Relaxed structures from a DFT study of antisite disorder in RhAl (Pm-3m); long-range order parameter 0.75, where 1 is ordered and 0 random

They can include metastable forms, forms that only their symmetry keeps from distorting, and reference structures, such as a clean host or a free molecule. Many lattices were held, and may come from another functional. Learned potentials proposed many of the starting structures, and made any amorphous part.

A periodic cell (106 Al and 106 Rh atoms), relaxed in PBEsol with the lattice free:
212
Lattice="-0.0155 -12.0602 5.9844 2.985 -6.0213 -11.9589 15.0019 3.0363 2.9959" pbc="T T T"
Al 10.54 -4.511 -10.351
Rh 4.765 -7.494 -10.186
Rh 2.997 -9.217 -9.039
Rh 2.807 -6.119 -8.929
Rh 9.068 -5.999 -8.911
Rh 12.118 -6.037 -8.946
Al 5.934 -9.06 -8.849
Rh 6.182 -5.717 -8.831
Al 10.506 -7.531 -7.476
Al 4.402 -7.439 -7.532
Al 4.337 -4.67 -7.451
Al 10.555 -4.499 -7.454
Rh 4.618 -13.63 -7.386
Al 4.308 -10.687 -7.37
Al 7.659 -10.466 -7.419
Al 13.41 -7.642 -7.406
Al 7.562 -7.396 -7.396
Al 13.428 -4.455 -7.376
Al 16.386 -4.428 -7.38
Al 7.705 -4.509 -7.292
Al 7.311 -13.726 -6.789
Rh 5.925 -3.074 -6.357
Rh 5.961 -8.926 -6.161
Rh 14.937 -6.115 -6.052
Rh 3.004 -2.985 -6.06
Rh 2.793 -12.078 -5.962
Rh 11.947 -12.045 -5.982
Rh 6.07 -11.743 -6.003
Rh 11.936 -9.061 -5.976
Rh 2.961 -9.039 -6.007
Rh 11.981 -6.052 -5.981
Rh 2.795 -6.034 -6.016
Rh 5.925 -6.03 -5.992
Rh 9.145 -2.955 -5.979
Rh 2.926 -15.159 -5.947
Rh 9.019 -11.994 -5.935
Rh 14.954 -9.061 -5.942
Rh 9.009 -8.97 -5.942
Rh 9.09 -6.022 -5.912
Rh 11.991 -2.992 -5.943
Rh 14.925 -3.146 -5.779
Rh 5.811 -15.499 -5.724
Al 4.658 -13.431 -4.714
Al 16.587 -1.322 -4.702
Al 13.384 -10.586 -4.578
Al 4.465 -7.504 -4.563
Al 16.49 -7.54 -4.554
Al 16.509 -4.72 -4.57
Al 4.266 -16.931 -4.496
Al 10.446 -13.523 -4.477
Al 13.509 -13.507 -4.454
Al 16.597 -10.612 -4.549
Al 4.492 -10.47 -4.527
Al 7.536 -10.47 -4.477
Al 13.462 -7.526 -4.512
Al 7.471 -7.419 -4.488
Al 13.421 -4.612 -4.491
Al 4.541 -4.46 -4.53
Al 10.469 -4.495 -4.453
Al 1.538 -4.386 -4.529
Rh 7.425 -4.381 -4.531
Rh 7.383 -1.694 -4.463
Al 13.42 -1.548 -4.497
Al 7.636 -16.641 -4.448
Al 10.457 -10.546 -4.383
Al 10.482 -7.505 -4.45
Rh 7.265 -13.674 -4.306
Al 10.374 -1.451 -4.271
Rh 3.026 -12.022 -3.063
Rh 14.938 -11.798 -3.052
Rh 3.014 -9.018 -3.077
Rh 12.026 -8.983 -3.053
Rh 5.959 -8.945 -3.053
Rh 2.96 -6.001 -3.129
Al 15.129 -3.01 -3.137
Rh 2.97 -2.886 -3.108
Al 5.934 -15.194 -3.018
Rh 14.949 -15.226 -3.006
Rh 3.351 -14.971 -3.035
Rh 8.959 -12.053 -2.966
Rh 11.995 -12.082 -2.991
Rh 6.001 -11.813 -2.983
Al 15.032 -9.145 -2.956
Rh 8.937 -8.95 -3.003
Rh 14.978 -6.085 -2.983
Rh 5.901 -6.001 -3.022
Rh 11.998 -6.017 -2.976
Rh 12.06 -3.038 -2.99
Rh 9.077 -15.055 -2.901
Rh 12.027 -15.054 -2.93
Rh 8.998 -5.998 -2.88
Rh 8.998 -3.165 -2.898
Rh 5.86 -3.02 -2.835
Al 1.464 -4.51 -1.657
Al 10.556 -7.572 -1.568
Al 1.427 -7.503 -1.602
Al 7.381 -7.495 -1.571
Al 7.332 -4.515 -1.567
Al 1.407 -1.537 -1.647
Al 13.543 -1.529 -1.649
Al 13.594 -13.621 -1.531
Al 7.486 -13.472 -1.469
Al 10.522 -13.452 -1.455
Al 4.548 -13.356 -1.525
Al 1.489 -10.572 -1.525
Al 4.522 -10.464 -1.521
Al 7.579 -10.455 -1.458
Al 13.21 -10.482 -1.519
Al 4.497 -7.472 -1.508
Al 13.467 -7.491 -1.455
Al 16.525 -7.474 -1.453
Al 16.507 -4.572 -1.484
Al 13.491 -4.548 -1.488
Al 10.608 -4.414 -1.492
Rh 10.387 -1.372 -1.526
Al 16.641 -10.683 -1.404
Rh 10.438 -10.514 -1.417
Al 4.434 -4.54 -1.43
Al 4.515 -1.604 -1.408
Al 7.6 -1.622 -1.429
Rh 16.213 -13.315 -1.245
Rh 2.925 -8.986 -0.279
Rh 2.917 -0.15 -0.252
Rh 2.879 -6.03 -0.244
Rh 2.82 -3.07 -0.171
Rh 3.04 -12.052 -0.05
Rh 15.005 -9.125 -0.08
Rh 15.011 -2.966 -0.136
Al 11.981 -0.14 -0.135
Rh 14.871 0.02 -0.148
Rh 12.132 -12.081 0.008
Al 14.802 -11.884 0.028
Rh 6.044 -8.932 0.026
Rh 12.009 -8.921 0.042
Rh 8.99 -8.734 -0.03
Rh 6.032 -6.01 0.039
Al 8.956 -5.969 0.006
Rh 11.968 -5.993 0.009
Rh 15 -6.016 -0.027
Rh 8.936 -3.278 0.039
Rh 12.1 -2.949 -0.008
Rh 6.011 -0.117 0.045
Rh 8.956 -12.101 0.078
Rh 5.995 -11.865 0.054
Rh 5.942 -3.042 0.099
Rh 8.826 0.049 0.065
Al 0.265 -2.816 0.318
Al 4.64 -13.683 1.308
Al 4.326 -10.28 1.307
Al 10.324 -1.628 1.333
Al 1.437 -13.523 1.397
Al 10.509 -10.563 1.432
Al 7.597 -10.37 1.383
Al 13.481 1.52 1.413
Al 10.458 1.588 1.357
Al 16.606 -10.439 1.486
Rh 4.226 -7.456 1.51
Al 13.538 -7.491 1.499
Al 1.617 -4.759 1.51
Al 10.598 -4.459 1.55
Al 13.514 -4.477 1.485
Al 4.385 -1.509 1.468
Al 7.495 -1.538 1.535
Al 13.638 -1.515 1.525
Al 13.426 -10.361 1.583
Al 1.63 -7.823 1.611
Al 7.479 -7.504 1.645
Al 10.574 -7.489 1.554
Al 7.33 -4.472 1.617
Rh 1.716 -10.505 1.663
Rh 4.115 -4.58 1.746
Al 6.133 -12.091 2.833
Rh 15.031 -12.02 2.784
Rh 12.123 -12.048 2.909
Rh 9.17 -9.024 2.902
Rh 9.049 -5.974 2.937
Rh 14.987 -5.996 2.94
Al 3.084 -11.997 2.961
Rh 8.712 -11.89 3.022
Rh 15.041 -8.971 2.98
Rh 12.022 -8.942 3.017
Al 5.67 -8.727 3.044
Rh 0.036 -6.13 2.953
Rh 5.978 -5.965 3.017
Rh 12.018 -5.976 2.98
Rh 8.998 -3.031 3.002
Rh 15.005 -3.009 2.991
Rh 5.954 -2.891 3.041
Rh 12 -2.888 2.964
Al 11.872 -0.043 2.987
Rh 14.924 2.849 2.95
Al 3.163 -6.256 3.279
Rh 3.328 -9.215 3.402
Rh 7.369 -7.718 4.331
Al 1.346 -10.503 4.428
Al 13.452 -10.445 4.408
Al 13.49 -4.502 4.445
Al 7.593 -10.317 4.544
Al 10.425 -7.524 4.508
Al 13.52 -7.492 4.461
Al 7.498 -4.571 4.503
Al 10.493 -4.524 4.48
Al 13.529 -1.617 4.535
Rh 10.583 -10.682 4.602
Al 4.621 -10.66 4.746
Rh 11.955 -5.971 5.944
Rh 14.864 -6.049 5.949
Rh 14.926 -9.047 5.959
Rh 12.003 -8.89 5.991
Rh 9.012 -8.951 6.085
Rh 6.079 -9.139 6.173
Al 13.431 -7.537 7.595

A periodic cell (106 Al and 106 Rh atoms), relaxed in PBEsol with the lattice free:
212
Lattice="-3.1051 12.0031 5.8543 3.0652 -6.0483 11.7811 15.2903 2.9549 -0.0255" pbc="T T T"
Rh 10.687 1.441 1.401
Al 10.716 4.303 1.442
Al 7.627 4.497 1.433
Al 1.545 1.472 1.497
Al 4.559 1.471 1.459
Al 7.554 1.476 1.472
Al 13.757 4.438 1.478
Rh -0.062 2.989 2.923
Rh 3.082 2.998 2.896
Rh 6.094 3.042 2.905
Rh 9.095 2.96 2.936
Rh 12.306 2.961 2.946
Rh 9.248 5.909 2.934
Rh 12.192 5.94 2.886
Rh 3.072 6.017 2.863
Rh 6.156 6.076 2.894
Rh 3.037 -0.019 3.046
Rh 6.037 -0.002 3
Rh 15.333 2.953 2.952
Rh -0.025 6.054 2.973
Al 1.568 4.502 4.219
Al 13.676 7.394 4.231
Al 10.725 1.473 4.318
Al -1.603 7.577 4.292
Al 1.572 7.578 4.286
Al 1.453 -1.595 4.401
Al 1.503 1.608 4.384
Al 4.523 1.656 4.365
Al 10.717 4.415 4.416
Al 4.569 4.534 4.352
Al 7.679 4.469 4.395
Al 13.776 4.46 4.402
Al 7.783 7.378 4.433
Al 10.725 10.393 4.409
Al 7.731 10.545 4.378
Al 13.812 1.445 4.487
Al 7.601 1.486 4.47
Al 4.479 7.41 4.454
Al 10.715 7.519 4.495
Al 4.408 10.397 4.567
Rh 6.063 8.994 5.735
Rh 5.862 11.994 5.741
Rh 15.301 -0.19 5.832
Rh 12.322 -0.073 5.777
Rh 6.116 3.054 5.849
Rh -0.016 3.165 5.835
Al -0.075 6.045 5.753
Rh 6.078 6 5.79
Rh 12.253 5.956 5.84
Rh 12.493 8.972 5.82
Rh 9.362 0.011 5.898
Rh 5.595 0.114 5.866
Rh 12.256 2.999 5.87
Rh 15.464 2.973 5.852
Rh 3.011 3.151 5.918
Rh 9.23 5.939 5.877
Rh 2.975 6.039 5.874
Rh 0.025 8.933 5.878
Rh 2.979 8.966 5.93
Rh 9.013 9.032 5.9
Rh -3.057 11.915 5.895
Rh -0.044 11.906 5.876
Rh 9.347 11.928 5.89
Rh 12.296 11.91 5.858
Rh 2.904 11.964 5.866
Al 2.989 -0.091 5.992
Rh 9.194 2.945 5.979
Rh 7.382 -1.392 7.228
Al 7.487 1.116 7.232
Al 7.648 4.563 7.249
Al 7.5 7.446 7.203
Al 7.48 10.739 7.215
Al 10.808 -1.585 7.307
Al 11.017 1.358 7.289
Al 1.411 1.662 7.264
Al 13.781 4.467 7.274
Al 1.469 4.619 7.301
Al 10.816 10.356 7.345
Al 4.603 -1.699 7.411
Rh 13.91 1.395 7.398
Al 4.535 1.724 7.36
Al 4.632 4.547 7.394
Al 10.718 4.544 7.436
Al 13.693 7.359 7.369
Al 4.57 7.51 7.357
Al -1.5 7.609 7.396
Al 1.568 7.552 7.428
Rh 10.718 7.668 7.396
Al -1.54 10.484 7.366
Al 1.485 10.486 7.377
Al 4.494 10.492 7.39
Al 10.705 13.449 7.368
Al 16.572 1.313 7.607
Al 9.123 2.683 8.6
Al 9.014 8.939 8.593
Rh 2.899 0.349 8.725
Rh 6.433 2.892 8.707
Rh 6.126 6.003 8.738
Rh 6.158 9.054 8.733
Rh 9.181 11.985 8.747
Rh 2.993 -3.216 8.808
Al 8.641 -2.64 8.847
Rh 15.248 -0.509 8.837
Rh 12.354 -0.253 8.81
Rh 5.651 0.019 8.817
Rh 9.392 0.006 8.795
Rh 12.363 2.972 8.772
Rh 0.076 3.127 8.824
Rh 15.296 3.195 8.762
Rh 12.285 5.909 8.827
Rh 2.996 5.993 8.815
Rh 0.044 6.06 8.783
Rh 9.042 6.254 8.805
Rh 12.533 8.987 8.764
Rh 5.934 12.012 8.823
Rh 12.199 11.951 8.788
Rh 5.953 -3.119 8.915
Al 2.869 3.158 8.929
Rh 0.005 9.013 8.853
Rh 3.123 8.981 8.967
Rh 10.492 10.125 10.045
Al 13.951 1.399 10.12
Rh 10.327 4.196 10.067
Al 7.689 4.47 10.075
Al 10.857 7.568 10.069
Rh 1.563 -1.496 10.235
Al 7.561 1.132 10.153
Al 10.981 1.401 10.183
Al 4.563 -4.674 10.31
Al 4.293 -1.624 10.284
Al 10.731 -1.563 10.279
Al 4.571 1.777 10.263
Rh 4.588 4.281 10.294
Al 13.703 4.444 10.292
Al 4.693 7.224 10.322
Al 13.742 7.405 10.289
Al 1.458 7.511 10.345
Al 7.481 7.526 10.274
Al 1.528 10.377 10.301
Al 7.673 10.523 10.258
Al 13.732 10.451 10.291
Al 13.693 -1.688 10.415
Al 16.878 -1.589 10.364
Al 1.387 1.413 10.403
Al 1.386 4.648 10.381
Al 4.514 10.633 10.438
Rh 7.347 -1.265 10.479
Al 9.285 5.924 11.549
Rh 6.125 9.084 11.638
Rh 9.068 -3.056 11.688
Rh 15.457 -3.134 11.734
Rh 9.386 0.107 11.74
Rh 3.15 0.256 11.7
Al 9.3 2.829 11.709
Rh 6.491 2.861 11.661
Rh 12.237 2.911 11.735
Rh 2.763 3.078 11.729
Rh 6.417 5.836 11.724
Rh 12.172 5.884 11.731
Rh 15.193 5.906 11.737
Rh 3.058 -3.251 11.784
Rh 6.084 -3.245 11.757
Rh 12.057 -3.103 11.76
Rh 15.279 -0.155 11.767
Rh 12.338 -0.113 11.767
Al 5.762 -0.003 11.765
Rh 15.201 2.921 11.775
Rh -0.111 5.97 11.8
Rh 2.907 6.051 11.793
Rh 9.182 8.63 11.838
Rh 12.236 8.861 11.804
Rh -0.12 9.065 11.773
Al 3.375 8.701 11.987
Al 16.944 1.45 13.016
Al 10.589 10.381 13.016
Al 7.605 -1.553 13.097
Rh 4.554 -1.527 13.077
Rh 4.659 4.448 13.099
Al 13.744 10.409 13.131
Al 7.634 1.281 13.184
Al 1.469 1.444 13.222
Al 13.782 1.405 13.206
Al 4.501 1.787 13.214
Al 7.715 4.368 13.206
Al 13.647 4.396 13.221
Al 10.751 7.283 13.234
Al 13.727 7.316 13.152
Al 10.932 1.367 13.255
Al 1.429 4.463 13.251
Al 1.397 7.395 13.281
Al 7.348 7.614 13.26
Rh 10.241 4.488 13.398
Rh 4.81 7.361 13.437
Rh 6.306 2.88 14.674
Rh 12.268 2.877 14.727
Rh 15.286 2.896 14.663
Rh 2.937 2.987 14.714
Rh 6.395 5.745 14.71
Rh -0.148 5.851 14.719
Rh 2.908 5.874 14.671
Rh 15.235 5.881 14.658
Rh 12.288 5.976 14.737
Rh 9.216 8.714 14.721
Al 12.219 8.855 14.737
Al 9.209 2.805 14.815
Al 9.01 6.048 14.847
Al 4.563 4.426 16.024
Al 4.477 7.325 16.07
Al 1.495 4.432 16.198
Al 13.843 7.303 16.227
Al 7.376 7.558 16.162
Al 10.71 7.365 16.446

A periodic cell (106 Al and 106 Rh atoms), relaxed in PBEsol with the lattice free:
212
Lattice="0.014 -6.0456 11.9851 -8.8982 9.1148 6.0052 -11.8859 -9.1154 -3.0337" pbc="T T T"
Rh -11.931 -9.095 -2.814
Al -10.106 -7.878 -1.428
Al -13.503 -7.664 -1.374
Al -6.165 -3.141 -0.268
Rh -11.764 -9.086 0.035
Rh -9.156 -6.078 0.045
Rh -14.884 -5.927 0.044
Rh -8.776 -3.087 -0.001
Al -11.958 -6.289 0.189
Al -4.513 -1.558 1.21
Al -7.351 -1.286 1.176
Rh -13.571 -7.792 1.438
Al -7.46 -4.725 1.442
Al -4.458 -4.613 1.427
Al -13.37 -4.399 1.431
Al -10.396 -1.442 1.411
Al -16.36 -4.514 1.475
Al -10.375 -4.43 1.476
Al -13.355 -1.479 1.478
Al -10.366 -7.676 1.577
Al -1.466 -1.563 1.565
Al -4.379 1.591 1.672
Rh -6.083 -3.036 2.74
Rh -3.084 -3.033 2.835
Rh -3.132 -0.234 2.8
Rh -5.904 -0.057 2.778
Rh -5.952 -6.145 2.922
Rh -11.868 -5.989 2.859
Rh -14.815 -5.892 2.918
Al -8.697 -2.826 2.932
Rh -17.804 -0.088 2.866
Rh -14.842 -0.037 2.931
Rh -5.952 3.156 2.939
Al -8.855 -9.223 3.002
Rh -11.749 -9.11 3.019
Rh -8.928 -6.137 2.97
Rh -17.799 -3.035 3
Rh -14.856 -2.979 2.992
Rh -11.831 -2.989 2.958
Rh -11.855 -0.039 2.984
Rh -8.868 -0.131 3.052
Rh -8.873 2.932 3.088
Al -13.378 -7.561 4.326
Al -13.328 -10.619 4.386
Al -7.4 -4.721 4.371
Al -10.404 -4.557 4.399
Al -13.339 -4.528 4.43
Al -4.524 -4.416 4.414
Al -13.375 -1.499 4.447
Al -10.448 4.523 4.368
Al -10.479 -10.695 4.491
Al -7.4 -7.574 4.521
Al -10.425 -7.519 4.504
Al -16.311 -4.521 4.477
Al -19.281 -1.549 4.508
Al -10.43 -1.462 4.502
Al -16.341 -1.429 4.468
Rh -1.583 -1.44 4.538
Al -7.106 -1.263 4.534
Rh -4.398 1.365 4.488
Rh -16.415 1.473 4.532
Al -13.421 1.501 4.479
Al -10.353 1.465 4.518
Al -7.225 1.5 4.511
Al -7.432 4.59 4.52
Rh -4.502 -1.48 4.57
Rh -6.195 -3.137 5.81
Rh -8.89 -9.133 5.859
Rh -11.903 -9.022 5.932
Rh -5.972 -6.13 5.9
Rh -11.87 -2.991 5.928
Al -8.767 -3.041 5.93
Rh -11.962 -11.924 6.022
Rh -14.81 -6.026 5.991
Rh -11.9 -6.034 5.952
Rh -8.965 -6.012 6.048
Rh -14.817 -3.065 5.959
Rh -2.909 -3.106 6.026
Rh -17.763 -3.041 5.966
Rh -14.808 -0.076 6.014
Rh -11.876 -0.007 5.984
Rh -8.872 -0.024 6.013
Rh -14.779 3.038 5.984
Rh -11.858 2.984 5.955
Rh -8.892 3.044 5.986
Rh -5.93 3.12 6.029
Rh -11.795 5.881 6.001
Rh -14.872 -8.992 6.07
Rh -8.865 6.042 6.068
Rh -17.74 -0.153 6.275
Rh -3.119 -0.116 6.319
Rh -5.889 0.091 6.367
Al -4.549 -1.894 7.344
Al -16.281 1.574 7.325
Al -10.396 -10.536 7.408
Al -10.416 -7.664 7.399
Al -7.532 -7.57 7.405
Al -4.17 -7.443 7.385
Al -10.527 -4.438 7.371
Al -4.304 1.747 7.395
Al -13.336 -7.532 7.481
Al -16.313 -4.565 7.489
Al -1.725 -4.603 7.526
Al -13.341 -4.526 7.477
Al -7.145 -4.503 7.538
Al -16.217 -1.669 7.467
Al -19.458 -1.643 7.499
Al -13.359 -1.518 7.48
Al -10.415 -1.454 7.496
Al -13.356 1.496 7.452
Al -10.402 1.55 7.456
Al -7.486 1.615 7.495
Al -10.374 4.498 7.483
Al -7.4 4.545 7.515
Al -13.318 -10.512 7.596
Al -16.262 -7.509 7.579
Al -7.393 -1.506 7.556
Rh -4.571 -4.65 7.654
Al -9.034 -5.884 8.821
Al -11.654 -12.398 8.937
Rh -9.141 -12.241 8.884
Rh -8.853 -9.316 8.925
Rh -17.908 -6.063 8.949
Rh -8.91 -3.078 8.894
Rh -8.939 0.047 8.933
Al -5.689 0.026 8.91
Rh -11.897 3.009 8.923
Rh -14.796 -9.024 9.03
Al -6.051 -8.976 8.977
Rh -11.842 -8.938 8.98
Rh -14.791 -6.006 8.991
Rh -11.726 -5.988 8.971
Rh -17.794 -2.996 8.992
Rh -14.811 -3.046 9.002
Rh -11.872 -2.981 8.963
Rh -2.918 -2.852 9.041
Rh -14.936 -0.03 8.997
Rh -11.921 0.006 8.955
Rh -5.897 2.995 9.032
Rh -8.879 6.026 8.983
Rh -8.906 3.039 9.082
Al -5.703 -6.095 9.175
Rh -2.789 -6.104 9.175
Rh -5.909 -2.852 9.272
Rh -7.532 -7.259 10.112
Al -10.537 4.719 10.323
Al -7.533 -11.017 10.355
Al -16.316 -7.564 10.442
Al -4.221 -4.421 10.424
Al -7.519 -1.445 10.419
Al -7.29 4.632 10.406
Rh -12.911 -10.969 10.458
Al -10.426 -10.526 10.493
Al -10.214 -7.591 10.481
Al -13.306 -7.522 10.472
Al -16.329 -4.549 10.481
Al -13.31 -4.515 10.486
Al -7.539 -4.506 10.476
Al -1.475 -4.499 10.488
Al -13.372 -1.472 10.517
Al -10.406 -1.517 10.492
Al -13.4 1.482 10.462
Al -10.442 1.508 10.491
Al -7.387 1.461 10.466
Rh -4.607 -7.676 10.597
Al -19.271 -4.477 10.609
Al -10.439 -4.408 10.564
Al -16.234 -1.585 10.576
Al -4.274 -1.42 10.586
Rh -11.974 3.134 11.744
Rh -8.89 -0.077 11.838
Al -8.879 3.231 11.85
Rh -17.739 -6.14 11.853
Rh -14.797 -6.026 11.936
Rh -5.897 -5.563 11.923
Rh -11.871 0.012 11.921
Rh -14.798 -8.994 11.956
Rh -11.836 -8.927 11.963
Rh -11.85 -5.988 11.961
Rh -8.97 -5.891 12.048
Rh -2.967 -5.901 11.998
Rh -17.817 -3.013 11.964
Rh -14.812 -3.043 11.984
Rh -11.894 -2.978 11.994
Rh -8.843 -2.98 12
Al -5.957 -2.931 12.037
Rh -5.912 -0.059 11.993
Rh -8.905 5.825 12.008
Rh -2.978 -2.954 12.052
Rh -14.82 -0.002 12.168
Rh -19.595 -4.791 13.181
Rh -10.125 1.799 13.241
Al -16.289 -7.587 13.417
Al -7.445 1.438 13.419
Al -16.407 -4.585 13.457
Al -13.321 -4.573 13.455
Al -10.374 -4.449 13.514
Al -16.347 -1.639 13.456
Al -7.476 -4.528 13.6
Al -13.186 -1.486 13.638
Rh -10.357 -1.39 13.627
Al -7.635 -1.388 13.629
Al -4.329 -1.372 13.574
Rh -14.839 -3.191 14.859
Rh -11.852 -3.188 15.017
Rh -5.928 0.045 14.998
Rh -11.725 0.254 14.994
Al -9.085 2.808 15.069
Rh -8.882 0.217 15.184
Rh -13.523 -1.287 16.247
Al -7.374 1.561 16.595
Al -10.497 1.495 16.792
